Relaxed crystal structures

CsScGeI6 (F-43m), relaxed in r2SCAN+rVV10:
{"group": "F-43m", "cell": {"a": 11.658}, "sites": [["Sc", "4a", 0, 0, 0], ["Ge", "4b", 0.5, 0.5, 0.5], ["Cs", "4c", 0.25, 0.25, 0.25], ["I", "24f", 0.2466, 0, 0]]}

ScGeSeF5 (Imma), relaxed in r2SCAN+rVV10:
{"group": "Imma", "cell": {"a": 7.612, "b": 7.988, "c": 10.447}, "sites": [["Sc", "4c", 0.25, 0.25, 0.25], ["Ge", "4a", 0, 0, 0], ["F", "4e", 0, 0.25, 0.3124], ["F", "16j", 0.1786, 0.0785, 0.119], ["Se", "4e", 0, 0.25, 0.875]]}

ScGeF7 (Imma), relaxed in r2SCAN+rVV10:
{"group": "Imma", "cell": {"a": 7.531, "b": 10.829, "c": 6.143}, "sites": [["Sc", "4c", 0.25, 0.25, 0.25], ["Ge", "4a", 0, 0, 0], ["F", "4e", 0, 0.25, 0.3592], ["F", "16j", 0.1736, 0.1205, 0.0299], ["F", "8h", 0, 0.9788, 0.2773]]}

ScGeIF5 (Cm), relaxed in r2SCAN+rVV10:
{"group": "Im", "cell": {"a": 10.127, "b": 7.66, "c": 9.019, "beta": 93.06}, "sites": [["Sc", "4b", 0.25, 0.25, 0.25], ["Ge", "2a", 0.003, 0, -0.0044], ["Ge", "2a", 0.9895, 0, 0.504], ["F", "2a", 0.3132, 0, 0.2412], ["F", "2a", 0.6894, 0, 0.7386], ["F", "4b", 0.099, 0.1746, 0.0993], ["F", "4b", 0.909, 0.1747, 0.8899], ["F", "4b", 0.1452, 0.2064, 0.4151], ["F", "4b", 0.8689, 0.1805, 0.5827], ["I", "2a", 0.8253, 0, 0.1903], ["I", "2a", 0.1761, 0, 0.7948]]}

ScGeF7 (P21), relaxed in r2SCAN+rVV10:
{"group": "P2_1", "cell": {"a": 5.438, "b": 5.193, "c": 7.742, "beta": 105.99}, "sites": [["Sc", "2a", 0.1376, 0.25, 0.1971], ["Ge", "2a", 0.6673, 0.7595, 0.2717], ["F", "2a", 0.9465, 0.9633, 0.3056], ["F", "2a", 0.861, 0.4728, 0.2903], ["F", "2a", 0.6042, 0.7772, 0.0377], ["F", "2a", 0.3813, 0.5679, 0.2523], ["F", "2a", 0.476, 0.0469, 0.2695], ["F", "2a", 0.7189, 0.7598, 0.5098], ["F", "2a", 1.0427, -0.0307, 1.0105]]}

Sc4Ge4NO2F27 (P1), relaxed in r2SCAN+rVV10:
{"group": "P1", "cell": {"a": 8.308, "b": 5.249, "c": 11.252, "alpha": 91.4, "beta": 116.37, "gamma": 89.94}, "sites": [["Sc", "1a", 0.178, 0.245, 0.2642], ["Sc", "1a", 0.8491, 0.6984, 0.2515], ["Sc", "1a", 0.83, 0.767, 0.7214], ["Sc", "1a", 0.1881, 0.2817, 0.7486], ["Ge", "1a", 0.281, 0.741, 0.0508], ["Ge", "1a", 0.7397, 0.2381, 0.4521], ["Ge", "1a", 0.7527, 0.2688, 0.9462], ["Ge", "1a", 0.2854, 0.7729, 0.5343], ["F", "1a", 0.0441, 0.7439, 0.9483], ["F", "1a", 0.9832, 0.2547, 0.5448], ["F", "1a", 0.9861, 0.252, 0.0303], ["F", "1a", 0.0474, 0.7612, 0.4592], ["F", "1a", 0.0467, 0.6074, 0.722], ["F", "1a", 0.9949, 0.0935, 0.7641], ["O", "1a", 0.9802, 0.4024, 0.2687], ["F", "1a", 0.0335, 0.9075, 0.2274], ["F", "1a", 0.2591, 0.5233, 0.1626], ["F", "1a", 0.7616, 0.0409, 0.3283], ["F", "1a", 0.758, 0.4853, 0.8226], ["F", "1a", 0.2663, 0.9785, 0.6664], ["F", "1a", 0.2831, 0.0633, 0.4543], ["F", "1a", 0.7491, 0.5479, 0.0425], ["F", "1a", 0.7486, 0.9481, 0.5438], ["F", "1a", 0.2918, 0.475, 0.9402], ["F", "1a", 0.2807, 0.0066, 0.1503], ["F", "1a", 0.7371, 0.5226, 0.367], ["F", "1a", 0.7482, 1.0081, 0.8353], ["F", "1a", 0.291, 0.5047, 0.6379], ["F", "1a", 0.3111, 0.5713, 0.4166], ["F", "1a", 0.7168, 0.0579, 0.0531], ["F", "1a", 0.7277, 0.4365, 0.5841], ["F", "1a", 0.3028, 0.9655, 0.9342], ["F", "1a", 0.5042, 0.2156, 0.3701], ["F", "1a", 0.5198, 0.7167, 0.1425], ["F", "1a", 0.5257, 0.7965, 0.6237], ["F", "1a", 0.5077, 0.2775, 0.8527], ["N", "1a", 0.5189, 0.7689, 0.9289], ["O", "1a", 0.5053, 0.761, 0.8292]]}

Sc2Ge2SeF13 (P-1), relaxed in r2SCAN+rVV10:
{"group": "P-1", "cell": {"a": 10.309, "b": 5.082, "c": 10.661, "alpha": 89.68, "beta": 109.63, "gamma": 77.5}, "sites": [["Sc", "2i", 0.1297, 0.1789, 0.2322], ["Sc", "2i", 0.1257, 0.2066, 0.7293], ["Ge", "2i", 0.2388, 0.6366, 0.0155], ["Ge", "2i", 0.2414, 0.6538, 0.5173], ["F", "2i", 0.0442, 0.7133, 0.951], ["F", "2i", 0.0466, 0.7516, 0.4525], ["F", "2i", 0.0197, 0.6126, 0.7075], ["F", "2i", 0.0277, 0.8656, 0.2137], ["F", "2i", 0.2143, 0.4266, 0.1468], ["F", "2i", 0.2201, 0.9056, 0.6357], ["F", "2i", 0.2437, 0.9225, 0.4035], ["F", "2i", 0.2256, 0.3502, 0.9047], ["F", "2i", 0.2227, 0.925, 0.1188], ["F", "2i", 0.2277, 0.3989, 0.6299], ["F", "2i", 0.2386, 0.4209, 0.3913], ["F", "2i", 0.2262, 0.8591, 0.8731], ["F", "2i", 0.4223, 0.5808, 0.5894], ["Se", "2i", 0.4865, 0.5047, 0.1069]]}

Sc2Ge2TeF13 (P-1), relaxed in r2SCAN+rVV10:
{"group": "P-1", "cell": {"a": 10.911, "b": 5.09, "c": 10.68, "alpha": 89.74, "beta": 108.19, "gamma": 76.91}, "sites": [["Sc", "2i", 0.1156, 0.1813, 0.2265], ["Sc", "2i", 0.1235, 0.2031, 0.7284], ["Ge", "2i", 0.2301, 0.6305, 0.0129], ["Ge", "2i", 0.222, 0.6517, 0.5075], ["F", "2i", 0.0471, 0.7046, 0.9485], ["F", "2i", 0.0401, 0.7506, 0.4509], ["F", "2i", 0.0244, 0.6083, 0.7083], ["F", "2i", 0.0192, 0.8685, 0.2107], ["F", "2i", 0.1995, 0.417, 0.1398], ["F", "2i", 0.2068, 0.8947, 0.6314], ["F", "2i", 0.2208, 0.9268, 0.3958], ["F", "2i", 0.2232, 0.3476, 0.8979], ["F", "2i", 0.2045, 0.9216, 0.1146], ["F", "2i", 0.2156, 0.3894, 0.6202], ["F", "2i", 0.218, 0.4235, 0.3796], ["F", "2i", 0.2211, 0.856, 0.8721], ["F", "2i", 0.3924, 0.5782, 0.5686], ["Te", "2i", 0.4822, 0.4898, 0.1225]]}

Sc2Ge2NF13 (P-1), relaxed in r2SCAN+rVV10:
{"group": "P-1", "cell": {"a": 9.416, "b": 5.101, "c": 10.535, "alpha": 89.31, "beta": 108.45, "gamma": 76.07}, "sites": [["Sc", "2i", 0.1569, 0.1613, 0.2343], ["Sc", "2i", 0.1267, 0.2055, 0.7258], ["Ge", "2i", 0.2527, 0.6273, 0.0053], ["Ge", "2i", 0.27, 0.6407, 0.5233], ["F", "2i", 0.0413, 0.7172, 0.9547], ["F", "2i", 0.0563, 0.7462, 0.4544], ["F", "2i", 0.0088, 0.615, 0.71], ["F", "2i", 0.0434, 0.8613, 0.2146], ["F", "2i", 0.2502, 0.4126, 0.1496], ["F", "2i", 0.2366, 0.9241, 0.6247], ["F", "2i", 0.2823, 0.8861, 0.4008], ["F", "2i", 0.2378, 0.3294, 0.9045], ["F", "2i", 0.2585, 0.91, 0.1138], ["F", "2i", 0.2461, 0.4109, 0.6436], ["F", "2i", 0.2692, 0.389, 0.4063], ["F", "2i", 0.2337, 0.8503, 0.8579], ["F", "2i", 0.4645, 0.5622, 0.6098], ["N", "2i", 0.482, 0.5245, 0.0493]]}

Sc4Ge4NO2F27 (Pm), relaxed in r2SCAN+rVV10:
{"group": "Pm", "cell": {"a": 7.461, "b": 10.535, "c": 7.295, "beta": 89.39}, "sites": [["Sc", "1a", 0.25, 0, 0.25], ["Sc", "1a", 0.7503, 0, 0.2541], ["Sc", "1b", 0.261, 0.5, 0.7646], ["Sc", "1b", 0.7347, 0.5, 0.7695], ["Ge", "2c", -0.0012, 0.2518, 0.0079], ["Ge", "2c", 0.4995, 0.2531, 0.5019], ["F", "1a", 0.0008, 0, 0.3503], ["F", "1a", 0.5012, 0, 0.1541], ["F", "1b", -0.002, 0.5, 0.6799], ["O", "1b", 0.4967, 0.5, 0.846], ["F", "2c", 0.1808, 0.1273, 0.056], ["F", "2c", 0.8266, 0.1281, 0.063], ["F", "2c", 0.1745, 0.3639, 0.9544], ["F", "2c", 0.823, 0.363, 0.957], ["F", "2c", 0.3218, 0.1318, 0.4355], ["F", "2c", 0.671, 0.1299, 0.4419], ["F", "2c", 0.3214, 0.3617, 0.5642], ["F", "2c", 0.6766, 0.3577, 0.5736], ["F", "2c", 0.0034, 0.2867, 0.2383], ["F", "2c", 0.0051, 0.1931, 0.7848], ["F", "2c", 0.5046, 0.3018, 0.2774], ["F", "2c", 0.4843, 0.181, 0.7198], ["N", "1a", 0.3205, 0, 0.7954], ["O", "1a", 0.2037, 0, 0.7109]]}

Sc4Ge4NO2F27 (P1), relaxed in r2SCAN+rVV10:
{"group": "P1", "cell": {"a": 12.377, "b": 7.355, "c": 7.226, "alpha": 60.71, "beta": 87, "gamma": 72.6}, "sites": [["Sc", "1a", 0.25, 0, 0.25], ["Sc", "1a", 0.7525, 0.0161, 0.7298], ["Sc", "1a", 0.5265, 0.5157, 0.4677], ["Sc", "1a", -0.0247, 0.4807, 0.0344], ["Ge", "1a", 0.0017, -0.0177, 0.0091], ["Ge", "1a", 0.4994, 0.0072, 0.4973], ["Ge", "1a", 0.249, 0.4956, 0.7446], ["Ge", "1a", 0.7475, 0.4931, 0.2526], ["F", "1a", 0.1137, 0.2335, 0.2374], ["F", "1a", 0.6121, 0.2466, 0.7301], ["F", "1a", 0.8875, 0.7537, 0.7821], ["F", "1a", 0.3869, 0.7634, 0.2677], ["F", "1a", 0.1597, 0.9157, 0.0943], ["F", "1a", 0.6444, 0.9159, 0.6124], ["F", "1a", 0.991, 0.271, 0.9145], ["F", "1a", 0.4789, 0.2936, 0.4101], ["F", "1a", 0.8525, 0.0559, 0.9231], ["F", "1a", 0.3446, 0.0867, 0.3956], ["F", "1a", 0.0318, 0.6924, 0.0957], ["F", "1a", 0.5035, 0.7219, 0.5969], ["F", "1a", 0.2873, 0.2023, 0.9575], ["O", "1a", 0.771, 0.2235, 0.4547], ["F", "1a", 0.1073, 0.5414, 0.8263], ["F", "1a", 0.5961, 0.5367, 0.1855], ["F", "1a", 0.7191, 0.7806, 0.0433], ["F", "1a", 0.2126, 0.7902, 0.5372], ["F", "1a", 0.8933, 0.4972, 0.2908], ["F", "1a", 0.3921, 0.4494, 0.6693], ["F", "1a", 0.9762, 0.9447, 0.2598], ["F", "1a", 0.4506, 0.978, 0.7416], ["F", "1a", 0.0394, 0.0244, 0.7592], ["F", "1a", 0.5347, 0.0369, 0.2531], ["F", "1a", 0.2918, 0.5632, 0.9249], ["F", "1a", 0.6802, 0.5981, 0.4318], ["F", "1a", 0.8117, 0.4272, 0.0494], ["F", "1a", 0.2071, 0.4298, 0.566], ["N", "1a", 0.2907, 0.9107, 0.8384], ["O", "1a", 0.2304, 0.0263, 0.6993]]}

Sc4Ge4NO2F27 (P1), relaxed in r2SCAN+rVV10:
{"group": "P1", "cell": {"a": 12.385, "b": 7.368, "c": 7.372, "alpha": 60.5, "beta": 87.39, "gamma": 73.03}, "sites": [["Sc", "1a", 0.25, 0, 0.25], ["Sc", "1a", 0.739, 0.0186, 0.7548], ["Sc", "1a", 0.5246, 0.5068, 0.4893], ["Sc", "1a", 0.9767, 0.4841, 0.0272], ["Ge", "1a", 0.0039, 0.977, 0.011], ["Ge", "1a", 0.4957, 0.0279, 0.4841], ["Ge", "1a", 0.244, 0.5058, 0.7449], ["Ge", "1a", 0.7519, 0.4973, 0.2582], ["F", "1a", 0.1113, 0.2363, 0.2307], ["O", "1a", 0.618, 0.2566, 0.7153], ["F", "1a", 0.877, 0.7487, 0.7936], ["F", "1a", 0.3839, 0.77, 0.2675], ["F", "1a", 0.1596, 0.923, 0.0873], ["F", "1a", 0.644, 0.9576, 0.5752], ["F", "1a", 0.984, 0.2687, 0.9216], ["F", "1a", 0.4596, 0.314, 0.4075], ["F", "1a", 0.8545, 0.0363, 0.938], ["F", "1a", 0.3408, 0.0848, 0.4003], ["F", "1a", 0.0391, 0.6882, 0.087], ["F", "1a", 0.5123, 0.7391, 0.5798], ["F", "1a", 0.2823, 0.2146, 0.9601], ["F", "1a", 0.8022, 0.2179, 0.4796], ["F", "1a", 0.0994, 0.5472, 0.814], ["F", "1a", 0.6158, 0.4667, 0.2371], ["F", "1a", 0.7031, 0.7744, 0.0319], ["F", "1a", 0.207, 0.7982, 0.5336], ["F", "1a", 0.8902, 0.5276, 0.2734], ["F", "1a", 0.3879, 0.4663, 0.6815], ["F", "1a", 0.9814, 0.9268, 0.2614], ["F", "1a", 0.4555, 0.9767, 0.7349], ["F", "1a", 0.0367, 0.0327, 0.7605], ["F", "1a", 0.5249, 0.0719, 0.238], ["F", "1a", 0.2776, 0.582, 0.9214], ["F", "1a", 0.692, 0.6015, 0.4239], ["F", "1a", 0.8155, 0.3993, 0.0857], ["F", "1a", 0.2086, 0.4315, 0.5718], ["N", "1a", 0.2926, 0.9199, 0.8342], ["O", "1a", 0.2313, 0.0355, 0.6988]]}

Sc4Ge4NO2F27 (P1), relaxed in r2SCAN+rVV10:
{"group": "P1", "cell": {"a": 7.529, "b": 10.595, "c": 7.223, "alpha": 90.61, "beta": 88.57, "gamma": 90.6}, "sites": [["Sc", "1a", 0.25, 0, 0.25], ["Sc", "1a", 0.7512, 0.0045, 0.2658], ["Sc", "1a", 0.2281, 0.5024, 0.7417], ["Sc", "1a", 0.7326, 0.5001, 0.7734], ["Ge", "1a", 0.9582, 0.2691, -0.0073], ["Ge", "1a", 0.9905, 0.7501, 0.0095], ["Ge", "1a", 0.4913, 0.2575, 0.4973], ["Ge", "1a", 0.4955, 0.7522, 0.5063], ["F", "1a", 0.0007, 0.0029, 0.356], ["F", "1a", 0.5061, -0.0075, 0.1685], ["F", "1a", 0.9813, 0.5102, 0.6539], ["F", "1a", 0.4714, 0.5086, 0.8405], ["F", "1a", 0.2024, 0.1083, 0.0453], ["F", "1a", 0.1814, 0.8556, 0.075], ["F", "1a", 0.8073, 0.1378, 0.0794], ["F", "1a", 0.8351, 0.8801, 0.0674], ["F", "1a", 0.1615, 0.362, 0.9152], ["F", "1a", 0.1501, 0.6253, 0.9479], ["O", "1a", 0.803, 0.3793, 0.9461], ["F", "1a", 0.8038, 0.6525, 0.938], ["F", "1a", 0.3184, 0.1352, 0.4391], ["F", "1a", 0.3225, 0.8703, 0.4448], ["F", "1a", 0.6653, 0.1362, 0.4542], ["F", "1a", 0.6711, 0.873, 0.4546], ["F", "1a", 0.3134, 0.3721, 0.548], ["F", "1a", 0.3132, 0.6397, 0.562], ["F", "1a", 0.6585, 0.3723, 0.5648], ["F", "1a", 0.6601, 0.6411, 0.5753], ["F", "1a", 0.0294, 0.2819, 0.2166], ["F", "1a", -0.0253, 0.7004, 0.2349], ["F", "1a", -0.0097, 0.1776, 0.7942], ["F", "1a", 0.016, 0.8092, 0.7866], ["F", "1a", 0.504, 0.2984, 0.2687], ["F", "1a", 0.5037, 0.7039, 0.2784], ["F", "1a", 0.4693, 0.2029, 0.7245], ["F", "1a", 0.476, 0.8145, 0.7312], ["N", "1a", 0.3131, 0.0123, 0.8084], ["O", "1a", 0.2021, 0.0041, 0.7184]]}

(ClO2)Sc4Ge4OF27 (P1), relaxed in r2SCAN+rVV10:
{"group": "P1", "cell": {"a": 12.306, "b": 7.553, "c": 7.465, "alpha": 57.79, "beta": 85.8, "gamma": 73.24}, "sites": [["Sc", "1a", 0.25, 0, 0.25], ["Sc", "1a", 0.7597, 0.015, 0.7288], ["Sc", "1a", 0.53, 0.5143, 0.4802], ["Sc", "1a", 0.9765, 0.4757, 0.0185], ["Ge", "1a", 0.008, 0.9458, 0.0308], ["Ge", "1a", 0.5039, 0.0139, 0.4933], ["Ge", "1a", 0.2403, 0.4623, 0.7194], ["Ge", "1a", 0.7493, 0.5022, 0.2469], ["F", "1a", 0.1207, 0.2419, 0.2203], ["F", "1a", 0.6194, 0.2417, 0.7316], ["F", "1a", 0.8888, 0.755, 0.7704], ["F", "1a", 0.3981, 0.7805, 0.29], ["F", "1a", 0.1589, 0.8964, 0.1281], ["F", "1a", 0.649, 0.9366, 0.598], ["F", "1a", 0.9765, 0.2133, 1.0068], ["F", "1a", 0.4745, 0.2877, 0.4408], ["F", "1a", 0.8585, 0.0142, 0.9408], ["F", "1a", 0.3515, 0.0698, 0.4056], ["F", "1a", 0.0512, 0.6846, 0.0419], ["F", "1a", 0.5203, 0.723, 0.5932], ["F", "1a", 0.2825, 0.1705, 0.9358], ["O", "1a", 0.7848, 0.2325, 0.4595], ["F", "1a", 0.0932, 0.4933, 0.7772], ["F", "1a", 0.5971, 0.5199, 0.2108], ["F", "1a", 0.7081, 0.7895, 0.0297], ["F", "1a", 0.2108, 0.7639, 0.5344], ["F", "1a", 0.895, 0.5254, 0.2503], ["F", "1a", 0.3915, 0.4481, 0.6844], ["F", "1a", 0.9799, 0.8234, 0.2921], ["F", "1a", 0.4622, -0.0558, 0.7541], ["F", "1a", 0.0372, 0.075, 0.7685], ["F", "1a", 0.5381, 0.0806, 0.2426], ["F", "1a", 0.2573, 0.5023, 0.931], ["F", "1a", 0.6835, 0.6046, 0.4193], ["F", "1a", 0.8014, 0.4455, 0.0432], ["F", "1a", 0.2257, 0.4159, 0.5236], ["Cl", "1a", 0.3417, 0.7503, 0.8575], ["O", "1a", 0.3778, 0.6297, 1.0761], ["O", "1a", 0.2455, 0.9369, 0.7752]]}

Sc2Ge2TeF13 (P21/c), relaxed in r2SCAN+rVV10:
{"group": "P2_1/c", "cell": {"a": 18.429, "b": 5.135, "c": 10.897, "beta": 111.68}, "sites": [["Sc", "4e", 0.2859, 0.2402, 0.209], ["Sc", "4e", 0.1347, 0.7643, 0.7175], ["Ge", "4e", 0.3443, 0.7423, 0.9961], ["Ge", "4e", 0.0958, 0.2611, 0.9422], ["F", "4e", 0.239, 0.7486, 0.9235], ["F", "4e", 0.2216, 0.6021, 0.6834], ["F", "4e", 0.3265, 0.5214, 0.1219], ["F", "4e", 0.3365, 0.0438, 0.3811], ["F", "4e", 0.3427, 0.0146, 0.1095], ["F", "4e", 0.3429, 0.5308, 0.3645], ["F", "4e", 0.2004, 0.2574, 0.0143], ["F", "4e", 0.1962, 0.3997, 0.2403], ["F", "4e", 0.1073, 0.4551, 0.8119], ["F", "4e", 0.0944, 0.9382, 0.5275], ["F", "4e", 0.0986, 0.9707, 0.8525], ["F", "4e", 0.0831, 0.4284, 0.5685], ["F", "4e", 0.0071, 0.7834, 0.6441], ["Te", "4e", 0.4937, 0.6505, 0.1063]]}

Sc2Ge2TeF13 (P-1), relaxed in r2SCAN+rVV10:
{"group": "P-1", "cell": {"a": 5.489, "b": 5.117, "c": 17.275, "alpha": 85.3, "beta": 85.51, "gamma": 90.01}, "sites": [["Sc", "2i", 0.8108, 0.152, 0.2931], ["Sc", "2i", 0.7077, 0.6939, 0.1287], ["Ge", "2i", 0.2967, 0.653, 0.3491], ["Ge", "2i", 0.2123, 0.2149, 0.0985], ["F", "2i", 0.566, 0.8865, 0.3529], ["F", "2i", 0.5225, 0.3758, 0.3409], ["F", "2i", 0.3344, 0.708, 0.2471], ["F", "2i", 1.0194, 0.4411, 0.3319], ["F", "2i", 0.0736, -0.0624, 0.3466], ["F", "2i", 0.8011, 0.8595, 0.2208], ["F", "2i", 0.954, 0.4214, 0.0773], ["F", "2i", 0.0321, 0.9267, 0.0904], ["F", "2i", 0.1416, 0.216, 0.2002], ["F", "2i", 0.4817, 0.0208, 0.1156], ["F", "2i", 0.3938, 0.5104, 0.0983], ["F", "2i", 0.2987, 0.218, 0.9961], ["F", "2i", 0.6952, 0.3735, 0.202], ["Te", "2i", 0.2484, 0.5908, 0.4999]]}
